Relaxed structures: PdNO2F6

In PdNO2F6, every O atom was replaced by S or Se. Each began in the structure of PdNO2F6, and the atoms and the lattice relaxed within its symmetry.

PdNS2F6 (Cmmm), unstable to distortion according to a learned potential, relaxed in rev-vdW-DF2 (VASP):
{"group": "Cmmm", "cell": {"a": 7.102, "b": 7.633, "c": 5.397}, "sites": [["F", "4g", 0.2289, 0.5, 0], ["F", "8n", 0, 0.1723, 0.2581], ["N", "2c", 0, 0.5, 0.5], ["Pd", "2a", 0, 0, 0], ["S", "4h", 0.2105, 0.5, 0.5]]}

PdNSe2F6 (Cmmm), unstable to distortion according to a learned potential, relaxed in rev-vdW-DF2 (VASP):
{"group": "Cmmm", "cell": {"a": 7.543, "b": 7.754, "c": 5.402}, "sites": [["F", "4g", 0.2429, 0.5, 0], ["F", "8n", 0, 0.1696, 0.2588], ["N", "2c", 0, 0.5, 0.5], ["Pd", "2a", 0, 0, 0], ["Se", "4h", 0.2206, 0.5, 0.5]]}
